Relaxed point defects in ScCuSe2 (P3m1)

Each is one defect in a periodic cell, named by the atoms that it adds and removes. Nearby atoms may have rearranged, and its site needn't be the most stable one. Unless it was free, the lattice is the bulk crystal's, which may come from another functional.

One Se vacancy (Cu18Sc18Se35), relaxed in r2SCAN:
71
Lattice="-11.7502 0 0 5.8751 -10.176 0 -17.6253 10.176 12.5941" pbc="T T T"
Sc -5.853 -10.163 0.006
Sc -1.981 -10.163 0.006
Sc -7.808 -6.799 0.028
Sc -3.917 -6.81 0.006
Sc -0.026 -6.799 0.028
Sc -9.792 -3.362 0.028
Se 1.958 -7.925 1.421
Se -7.824 -4.517 1.421
Se -3.917 -4.522 1.398
Se -0.009 -4.517 1.421
Se -5.874 -1.131 1.398
Se -1.959 -1.131 1.398
Se -5.839 -7.936 1.485
Se -1.995 -7.936 1.485
Se -9.792 -1.089 1.485
Cu -3.917 -4.552 3.796
Cu -11.791 -4.499 3.825
Cu -7.792 -4.499 3.825
Cu -13.683 -1.116 3.796
Cu -5.901 -1.116 3.796
Cu -15.667 2.214 3.825
Cu -9.792 -0.304 3.911
Cu -11.035 1.848 3.911
Cu -8.549 1.848 3.911
Se -5.861 -5.76 4.601
Se -1.972 -5.76 4.601
Se -9.792 -5.653 4.64
Se -3.917 -2.261 4.582
Se -11.665 -2.196 4.601
Se -7.919 -2.196 4.601
Se -13.609 1.172 4.601
Se -5.974 1.172 4.601
Sc -13.695 -3.4 6.185
Sc -5.889 -3.4 6.185
Sc -15.667 0.016 6.185
Sc -9.792 -3.393 6.283
Sc -11.827 -0.044 6.283
Sc -7.757 -0.044 6.283
Sc -17.624 3.392 6.283
Sc -13.709 3.392 6.283
Sc -9.792 3.48 6.283
Se -17.584 -1.154 7.67
Se -13.75 -1.154 7.67
Se -9.792 -1.089 7.658
Se -19.62 2.24 7.658
Se -15.667 2.239 7.687
Se -11.714 2.24 7.658
Se -21.542 5.701 7.67
Se -17.645 5.664 7.687
Se -13.689 5.664 7.687
Cu -17.632 -1.127 10.074
Cu -13.701 -1.127 10.074
Cu -9.792 -1.123 10.055
Cu -19.59 2.258 10.055
Cu -15.667 2.267 10.09
Cu -11.744 2.258 10.055
Cu -21.542 5.645 10.074
Cu -17.62 5.651 10.09
Cu -13.713 5.651 10.09
Se -21.542 1.131 10.94
Se -17.636 1.137 10.948
Se -13.698 1.137 10.948
Se -23.5 4.511 10.948
Se -19.584 4.511 10.948
Se -25.469 7.921 10.948
Se -21.542 7.915 10.927
Se -17.615 7.921 10.948
Se -15.667 4.523 10.986
Sc -15.667 -0.001 12.571
Sc -23.499 6.785 12.571
Sc -19.585 6.785 12.571
